Relaxed structures from a DFT study of a stack of pseudomorphic Al0.5Ga0.5N on GaN(0001)

They can include metastable forms and reference structures, such as a clean host or a free molecule. Learned potentials proposed many of the starting structures, and made any amorphous part.

A periodic cell (Al40Ga120N160), relaxed in r2SCAN:
320
Lattice="12.7344 0 0 0 11.0283 0 0 0 25.6158" pbc="T T T"
N 0.001 1.839 0.727
N 3.181 1.837 0.682
N 6.368 1.839 0.727
N 9.548 1.837 0.682
N 1.589 4.595 0.682
N 4.776 4.596 0.727
N 7.957 4.595 0.682
N 11.144 4.596 0.727
N 3.185 7.354 0.727
N 6.365 7.352 0.682
N 9.552 7.354 0.727
N 12.732 7.352 0.682
N 1.593 10.111 0.727
N 4.773 10.108 0.682
N 7.96 10.111 0.727
N 11.14 10.109 0.682
Ga 1.596 0.923 1.35
Ga 4.769 0.916 1.338
Ga 11.136 0.916 1.338
Ga 3.177 3.674 1.338
Ga 9.545 3.673 1.338
Ga 1.586 6.431 1.338
Ga 4.78 6.437 1.35
Ga 7.953 6.431 1.338
Ga 11.147 6.437 1.35
Ga 6.361 9.188 1.338
Ga 9.555 9.194 1.35
Ga 12.728 9.188 1.338
Ga 7.963 0.923 1.35
Ga 0.004 3.68 1.35
Ga 6.372 3.68 1.35
Ga 3.188 9.194 1.35
N 1.593 0.92 3.304
N 4.772 0.918 3.297
N 7.96 0.92 3.304
N 11.14 0.918 3.297
N 0.001 3.678 3.304
N 3.181 3.675 3.297
N 6.368 3.678 3.304
N 9.548 3.675 3.297
N 1.589 6.432 3.297
N 4.776 6.435 3.304
N 7.956 6.432 3.297
N 11.143 6.435 3.304
N 3.184 9.192 3.304
N 6.364 9.189 3.297
N 9.552 9.192 3.304
N 12.732 9.19 3.297
Ga 3.184 1.839 3.936
Ga 6.365 1.838 3.933
Ga 9.551 1.839 3.936
Ga 12.733 1.838 3.933
Ga 1.592 4.596 3.936
Ga 4.774 4.595 3.933
Ga 7.959 4.596 3.936
Ga 11.141 4.595 3.933
Ga 0 7.353 3.936
Ga 3.182 7.352 3.933
Ga 6.367 7.353 3.936
Ga 9.549 7.352 3.933
Ga 1.59 10.109 3.933
Ga 4.775 10.11 3.936
Ga 7.957 10.109 3.933
Ga 11.143 10.11 3.936
N 3.183 1.838 5.893
N 6.366 1.838 5.891
N 9.55 1.838 5.893
N 12.733 1.838 5.891
N 1.591 4.595 5.893
N 4.774 4.595 5.891
N 7.958 4.596 5.893
N 11.141 4.595 5.891
N -0.001 7.353 5.893
N 3.182 7.352 5.891
N 6.366 7.353 5.893
N 9.549 7.352 5.891
N 1.591 10.109 5.891
N 4.775 10.11 5.893
N 7.958 10.109 5.891
N 11.142 10.11 5.893
Ga 1.59 0.919 6.526
Ga 4.775 0.919 6.526
Ga 7.957 0.919 6.526
Ga 11.142 0.919 6.526
Ga 3.183 3.676 6.526
Ga 6.365 3.676 6.526
Ga 9.55 3.676 6.526
Ga 12.733 3.676 6.526
Ga 1.591 6.434 6.526
Ga 4.774 6.433 6.526
Ga 7.958 6.434 6.526
Ga 11.141 6.433 6.526
Ga -0.001 9.191 6.526
Ga 3.182 9.19 6.526
Ga 6.366 9.191 6.526
Ga 9.549 9.19 6.526
N 1.59 0.919 8.484
N 4.774 0.919 8.482
N 7.957 0.919 8.484
N 11.141 0.919 8.482
N 3.182 3.676 8.482
N 6.365 3.676 8.484
N 9.55 3.676 8.482
N 12.733 3.676 8.484
N 1.59 6.433 8.482
N 4.774 6.433 8.484
N 7.958 6.433 8.482
N 11.141 6.433 8.484
N 3.182 9.19 8.484
N 6.366 9.19 8.482
N 9.549 9.19 8.484
N 12.733 9.19 8.482
Ga 3.183 1.839 9.116
Ga 6.365 1.837 9.118
Ga 9.55 1.839 9.116
Ga 12.732 1.837 9.118
Ga 1.591 4.596 9.116
Ga 4.773 4.595 9.118
Ga 7.959 4.596 9.116
Ga 11.14 4.595 9.118
Ga 0 7.353 9.116
Ga 3.181 7.352 9.118
Ga 6.367 7.353 9.116
Ga 9.548 7.352 9.118
Ga 1.589 10.109 9.118
Ga 4.775 10.11 9.116
Ga 7.956 10.109 9.118
Ga 11.142 10.11 9.116
N 3.184 1.839 11.072
N 6.363 1.837 11.077
N 9.551 1.839 11.071
N 12.73 1.837 11.077
N 1.592 4.596 11.072
N 4.771 4.594 11.077
N 7.96 4.596 11.072
N 11.139 4.594 11.077
N 0.001 7.353 11.071
N 3.18 7.351 11.077
N 6.368 7.353 11.072
N 9.547 7.351 11.077
N 1.588 10.108 11.077
N 4.776 10.11 11.072
N 7.955 10.108 11.077
N 11.143 10.11 11.071
Ga 1.591 0.92 11.704
Ga 4.772 0.918 11.715
Ga 7.959 0.92 11.704
Ga 11.139 0.918 11.715
Ga 0 3.677 11.704
Ga 3.18 3.675 11.715
Ga 6.367 3.677 11.704
Ga 9.547 3.675 11.715
Ga 1.588 6.432 11.715
Ga 4.775 6.434 11.704
Ga 7.955 6.432 11.715
Ga 11.142 6.434 11.704
Ga 3.183 9.191 11.704
Ga 6.364 9.189 11.715
Ga 9.55 9.191 11.704
Ga 12.731 9.189 11.715
N 1.622 0.938 13.658
N 4.743 0.901 13.682
N 7.989 0.938 13.658
N 11.11 0.901 13.682
N 0.03 3.695 13.658
N 3.151 3.658 13.682
N 6.397 3.695 13.658
N 9.518 3.658 13.682
N 1.559 6.415 13.682
N 7.926 6.415 13.682
N 4.806 6.452 13.658
N 11.173 6.452 13.658
N 3.214 9.209 13.658
N 6.335 9.172 13.682
N 9.581 9.209 13.658
N 12.702 9.172 13.682
Ga 0 1.839 14.276
Al 3.183 1.838 14.263
Ga 6.367 1.839 14.276
Al 9.55 1.838 14.263
Al 1.591 4.595 14.263
Ga 4.775 4.596 14.275
Al 7.958 4.595 14.263
Ga 11.143 4.596 14.276
Al -0.001 7.352 14.263
Ga 3.184 7.353 14.275
Al 6.366 7.352 14.263
Ga 9.551 7.353 14.276
Ga 1.592 10.11 14.275
Al 4.774 10.109 14.263
Ga 7.959 10.11 14.276
Al 11.142 10.109 14.264
N 3.15 1.819 16.159
N 9.517 1.819 16.159
N 0.029 1.856 16.234
N 6.396 1.856 16.234
N 1.558 4.576 16.159
N 4.804 4.613 16.234
N 7.925 4.576 16.159
N 11.171 4.612 16.234
N 6.333 7.333 16.159
N 12.7 7.333 16.159
N 3.212 7.37 16.234
N 9.579 7.37 16.234
N 1.62 10.127 16.234
N 4.741 10.09 16.159
N 7.988 10.127 16.234
N 11.108 10.09 16.159
Al 1.595 0.922 16.799
Ga 4.766 0.915 16.804
Al 7.962 0.922 16.8
Ga 11.133 0.915 16.804
Al 0.003 3.679 16.8
Ga 3.175 3.672 16.804
Al 6.37 3.679 16.799
Ga 9.542 3.672 16.804
Ga 1.583 6.429 16.804
Al 4.779 6.436 16.799
Ga 7.95 6.429 16.804
Al 11.146 6.436 16.799
Al 3.187 9.193 16.799
Ga 6.358 9.186 16.804
Al 9.554 9.193 16.8
Ga 12.725 9.186 16.804
N 1.626 0.94 18.694
N 7.993 0.94 18.694
N 0.034 3.697 18.694
N 6.401 3.697 18.694
N 4.809 6.454 18.693
N 11.176 6.454 18.694
N 3.217 9.211 18.694
N 9.585 9.211 18.694
N 4.742 0.901 18.764
N 11.109 0.901 18.764
N 3.151 3.658 18.764
N 9.518 3.658 18.764
N 1.559 6.415 18.763
N 7.926 6.415 18.764
N 6.334 9.172 18.764
N 12.701 9.172 18.764
Ga 0.006 1.843 19.334
Al 3.178 1.836 19.333
Ga 6.374 1.843 19.334
Al 9.545 1.836 19.333
Al 1.586 4.593 19.333
Ga 4.782 4.6 19.334
Al 7.953 4.593 19.333
Ga 11.149 4.6 19.334
Al 6.362 7.35 19.333
Al 12.729 7.35 19.333
Ga 3.19 7.357 19.334
Ga 9.557 7.357 19.334
Ga 1.598 10.114 19.334
Al 4.77 10.107 19.333
Ga 7.966 10.114 19.334
Al 11.137 10.107 19.333
N 3.147 1.818 21.225
N 9.514 1.818 21.225
N 1.555 4.575 21.225
N 7.923 4.575 21.225
N 6.331 7.332 21.225
N 12.698 7.332 21.225
N 4.739 10.089 21.225
N 11.106 10.089 21.225
N 0.03 1.857 21.295
N 6.397 1.857 21.296
N 4.806 4.614 21.296
N 11.173 4.614 21.295
N 3.214 7.371 21.295
N 9.581 7.371 21.296
N 1.622 10.128 21.295
N 7.989 10.128 21.295
Al 1.595 0.922 21.866
Ga 4.766 0.914 21.865
Al 7.962 0.922 21.866
Ga 11.133 0.914 21.865
Al 0.004 3.679 21.866
Ga 3.174 3.671 21.865
Al 6.371 3.679 21.866
Ga 9.541 3.671 21.865
Ga 1.582 6.428 21.865
Al 4.779 6.436 21.866
Ga 7.949 6.428 21.865
Al 11.146 6.436 21.866
Al 3.187 9.193 21.866
Ga 6.357 9.185 21.865
Al 9.554 9.193 21.866
Ga 12.725 9.185 21.865
N 1.627 0.94 23.76
N 4.74 0.9 23.824
N 7.994 0.94 23.761
N 11.107 0.9 23.823
N 0.035 3.697 23.761
N 3.148 3.657 23.824
N 6.402 3.697 23.761
N 9.515 3.657 23.823
N 1.557 6.414 23.823
N 7.924 6.414 23.824
N 4.811 6.455 23.761
N 11.178 6.455 23.761
N 3.219 9.212 23.761
N 6.332 9.171 23.824
N 9.586 9.212 23.761
N 12.699 9.171 23.823
Ga 0.004 1.841 24.391
Al 3.18 1.837 24.399
Ga 6.371 1.841 24.391
Al 9.547 1.837 24.399
Al 1.588 4.594 24.399
Ga 4.78 4.598 24.391
Al 7.955 4.594 24.399
Ga 11.147 4.598 24.391
Ga 3.188 7.356 24.391
Al 6.364 7.351 24.399
Ga 9.555 7.356 24.391
Al 12.731 7.351 24.399
Ga 1.596 10.113 24.391
Al 4.772 10.108 24.399
Ga 7.963 10.113 24.391
Al 11.139 10.108 24.399

A periodic cell (Al40Ga120N160), relaxed in HSE06:
320
Lattice="12.7344 0 0 0 11.0283 0 0 0 25.6158" pbc="T T T"
N 0.001 1.84 0.725
N 3.181 1.837 0.681
N 6.368 1.84 0.726
N 9.548 1.837 0.681
N 1.589 4.594 0.681
N 4.777 4.597 0.726
N 7.956 4.594 0.681
N 11.144 4.597 0.726
N 3.185 7.354 0.726
N 6.364 7.351 0.681
N 9.552 7.354 0.726
N 12.732 7.351 0.681
N 1.593 10.111 0.725
N 4.773 10.108 0.681
N 7.96 10.111 0.726
N 11.14 10.108 0.681
Ga 1.596 0.922 1.347
Ga 4.769 0.917 1.334
Ga 7.963 0.922 1.347
Ga 11.137 0.917 1.334
Ga 0.004 3.679 1.347
Ga 3.178 3.674 1.334
Ga 6.371 3.679 1.347
Ga 9.545 3.674 1.334
Ga 1.586 6.431 1.334
Ga 4.779 6.436 1.347
Ga 7.953 6.431 1.334
Ga 11.147 6.436 1.347
Ga 3.188 9.193 1.347
Ga 6.361 9.188 1.334
Ga 9.555 9.194 1.347
Ga 12.729 9.188 1.334
N 1.593 0.92 3.303
N 4.772 0.918 3.295
N 7.96 0.92 3.303
N 11.14 0.918 3.295
N 0.001 3.678 3.303
N 3.181 3.675 3.295
N 6.368 3.678 3.303
N 9.548 3.675 3.295
N 1.589 6.432 3.295
N 4.776 6.435 3.303
N 7.956 6.432 3.295
N 11.143 6.435 3.303
N 3.184 9.192 3.303
N 6.364 9.189 3.295
N 9.552 9.192 3.303
N 12.732 9.19 3.295
Ga 3.184 1.839 3.934
Ga 6.365 1.838 3.931
Ga 9.551 1.839 3.934
Ga 12.732 1.838 3.931
Ga 1.592 4.596 3.934
Ga 4.773 4.595 3.931
Ga 7.959 4.596 3.934
Ga 11.141 4.595 3.931
Ga 0 7.353 3.934
Ga 3.182 7.352 3.931
Ga 6.367 7.353 3.934
Ga 9.549 7.352 3.931
Ga 1.59 10.109 3.931
Ga 4.775 10.11 3.934
Ga 7.957 10.109 3.931
Ga 11.143 10.11 3.934
N 3.183 1.838 5.892
N 6.366 1.838 5.891
N 9.55 1.838 5.892
N 12.733 1.838 5.891
N 1.591 4.595 5.892
N 4.774 4.595 5.891
N 7.958 4.596 5.892
N 11.141 4.595 5.891
N -0.001 7.353 5.892
N 3.182 7.352 5.891
N 6.366 7.353 5.892
N 9.549 7.352 5.891
N 1.591 10.109 5.891
N 4.775 10.11 5.892
N 7.958 10.109 5.891
N 11.142 10.11 5.892
Ga 1.59 0.919 6.525
Ga 4.775 0.919 6.525
Ga 7.957 0.919 6.525
Ga 11.142 0.919 6.525
Ga 3.183 3.676 6.525
Ga 6.366 3.676 6.525
Ga 9.55 3.676 6.525
Ga 12.733 3.676 6.525
Ga 1.591 6.434 6.525
Ga 4.774 6.433 6.525
Ga 7.958 6.434 6.525
Ga 11.141 6.433 6.524
Ga -0.001 9.191 6.525
Ga 3.182 9.19 6.525
Ga 6.366 9.191 6.525
Ga 9.549 9.19 6.525
N 1.59 0.919 8.485
N 4.774 0.919 8.483
N 7.957 0.919 8.485
N 11.141 0.919 8.483
N 3.182 3.676 8.483
N 6.365 3.676 8.485
N 9.55 3.676 8.483
N 12.733 3.676 8.485
N 1.591 6.433 8.483
N 4.774 6.433 8.485
N 7.958 6.433 8.483
N 11.141 6.433 8.485
N -0.001 9.19 8.483
N 3.182 9.19 8.485
N 6.366 9.19 8.483
N 9.549 9.19 8.485
Ga 3.183 1.839 9.116
Ga 6.365 1.837 9.118
Ga 9.55 1.839 9.116
Ga 12.732 1.837 9.118
Ga 1.591 4.596 9.116
Ga 4.773 4.595 9.118
Ga 7.959 4.596 9.116
Ga 11.14 4.595 9.118
Ga 0 7.353 9.116
Ga 3.181 7.352 9.118
Ga 6.367 7.353 9.116
Ga 9.548 7.352 9.118
Ga 1.589 10.109 9.118
Ga 4.775 10.11 9.116
Ga 7.956 10.109 9.118
Ga 11.142 10.11 9.116
N 3.184 1.839 11.073
N 6.363 1.837 11.079
N 9.552 1.839 11.073
N 12.73 1.837 11.079
N 1.593 4.596 11.073
N 4.771 4.594 11.079
N 7.96 4.596 11.073
N 11.139 4.594 11.079
N 0.001 7.353 11.073
N 3.18 7.351 11.079
N 6.368 7.353 11.073
N 9.547 7.351 11.079
N 1.588 10.108 11.079
N 4.776 10.11 11.073
N 7.955 10.108 11.079
N 11.143 10.111 11.073
Ga 1.592 0.92 11.705
Ga 4.771 0.918 11.716
Ga 7.959 0.92 11.705
Ga 11.139 0.918 11.716
Ga 0 3.677 11.705
Ga 3.18 3.675 11.716
Ga 6.367 3.677 11.705
Ga 9.547 3.675 11.716
Ga 1.588 6.432 11.716
Ga 4.776 6.434 11.705
Ga 7.955 6.432 11.716
Ga 11.143 6.434 11.705
Ga 3.184 9.191 11.705
Ga 6.363 9.189 11.716
Ga 9.551 9.191 11.705
Ga 12.73 9.189 11.716
N 1.621 0.937 13.66
N 4.744 0.902 13.684
N 7.988 0.937 13.66
N 11.111 0.902 13.684
N 0.029 3.694 13.66
N 3.152 3.659 13.684
N 6.396 3.694 13.66
N 9.519 3.659 13.684
N 1.56 6.416 13.684
N 7.927 6.416 13.684
N 4.805 6.451 13.66
N 11.172 6.451 13.66
N 3.213 9.208 13.66
N 6.336 9.173 13.684
N 9.58 9.208 13.66
N 12.703 9.173 13.684
Ga 0.001 1.84 14.278
Al 3.181 1.838 14.265
Ga 6.368 1.84 14.278
Al 9.548 1.838 14.265
Al 1.589 4.595 14.265
Ga 4.777 4.597 14.278
Al 7.957 4.595 14.265
Ga 11.144 4.597 14.278
Ga 3.185 7.354 14.278
Al 6.365 7.352 14.265
Ga 9.552 7.354 14.278
Al 12.732 7.352 14.265
Ga 1.593 10.111 14.278
Al 4.773 10.109 14.265
Ga 7.96 10.111 14.278
Al 11.14 10.109 14.265
N 3.15 1.82 16.162
N 9.517 1.82 16.162
N 0.028 1.855 16.237
N 6.395 1.855 16.237
N 1.558 4.577 16.162
N 4.803 4.612 16.237
N 7.926 4.577 16.162
N 11.17 4.612 16.237
N 6.334 7.334 16.162
N 12.701 7.334 16.162
N 3.211 7.369 16.237
N 9.579 7.369 16.237
N 1.619 10.126 16.237
N 4.742 10.091 16.162
N 7.987 10.126 16.237
N 11.109 10.091 16.162
Al 1.596 0.922 16.801
Ga 4.765 0.914 16.805
Al 7.963 0.922 16.801
Ga 11.132 0.914 16.805
Al 0.004 3.679 16.801
Ga 3.174 3.671 16.805
Al 6.371 3.68 16.801
Ga 9.541 3.671 16.805
Ga 1.582 6.428 16.805
Al 4.78 6.437 16.801
Ga 7.949 6.428 16.805
Al 11.147 6.437 16.801
Al 3.188 9.194 16.801
Ga 6.357 9.185 16.805
Al 9.555 9.194 16.801
Ga 12.724 9.185 16.805
N 1.625 0.939 18.695
N 7.992 0.939 18.695
N 0.033 3.696 18.695
N 6.4 3.696 18.695
N 4.809 6.453 18.695
N 11.176 6.453 18.695
N 3.217 9.21 18.695
N 9.584 9.21 18.695
N 4.743 0.901 18.765
N 11.11 0.901 18.765
N 3.151 3.658 18.765
N 9.518 3.658 18.765
N 1.559 6.415 18.764
N 7.926 6.415 18.765
N 6.335 9.172 18.765
N 12.702 9.172 18.765
Ga 0.007 1.843 19.334
Al 3.177 1.835 19.333
Ga 6.375 1.843 19.334
Al 9.544 1.835 19.333
Al 1.585 4.592 19.333
Ga 4.783 4.6 19.334
Al 7.952 4.592 19.333
Ga 11.15 4.6 19.334
Al 6.361 7.349 19.333
Al 12.728 7.349 19.333
Ga 3.191 7.357 19.334
Ga 9.558 7.357 19.334
Ga 1.599 10.114 19.334
Al 4.769 10.106 19.333
Ga 7.966 10.114 19.334
Al 11.136 10.106 19.333
N 3.148 1.818 21.226
N 9.515 1.818 21.226
N 1.556 4.575 21.226
N 7.923 4.575 21.226
N 6.332 7.332 21.226
N 12.699 7.332 21.226
N 4.74 10.089 21.226
N 11.107 10.089 21.226
N 0.03 1.856 21.295
N 6.397 1.856 21.295
N 4.805 4.613 21.295
N 11.172 4.613 21.295
N 3.213 7.37 21.295
N 9.581 7.37 21.295
N 1.622 10.127 21.295
N 7.989 10.127 21.295
Al 1.596 0.923 21.865
Ga 4.765 0.914 21.863
Al 7.963 0.923 21.865
Ga 11.132 0.914 21.863
Al 0.004 3.68 21.865
Ga 3.173 3.671 21.863
Al 6.372 3.68 21.865
Ga 9.54 3.671 21.863
Ga 1.581 6.428 21.863
Al 4.78 6.437 21.865
Ga 7.948 6.428 21.864
Al 11.147 6.437 21.865
Al 3.188 9.194 21.865
Ga 6.356 9.185 21.863
Al 9.555 9.194 21.865
Ga 12.724 9.185 21.863
N 1.626 0.94 23.76
N 4.741 0.9 23.822
N 7.993 0.94 23.76
N 11.108 0.9 23.822
N 0.035 3.697 23.76
N 3.149 3.657 23.822
N 6.402 3.697 23.76
N 9.516 3.657 23.822
N 1.557 6.414 23.822
N 7.925 6.414 23.822
N 4.81 6.454 23.76
N 11.177 6.454 23.76
N 3.218 9.211 23.76
N 6.333 9.171 23.822
N 9.585 9.211 23.76
N 12.7 9.171 23.822
Ga 0.005 1.842 24.389
Al 3.179 1.836 24.398
Ga 6.372 1.842 24.389
Al 9.546 1.836 24.397
Al 1.588 4.594 24.398
Ga 4.78 4.599 24.389
Al 7.955 4.594 24.398
Ga 11.147 4.599 24.389
Ga 3.188 7.356 24.389
Al 6.363 7.351 24.398
Ga 9.556 7.356 24.389
Al 12.73 7.351 24.398
Ga 1.597 10.113 24.389
Al 4.771 10.108 24.398
Ga 7.964 10.113 24.389
Al 11.138 10.108 24.398
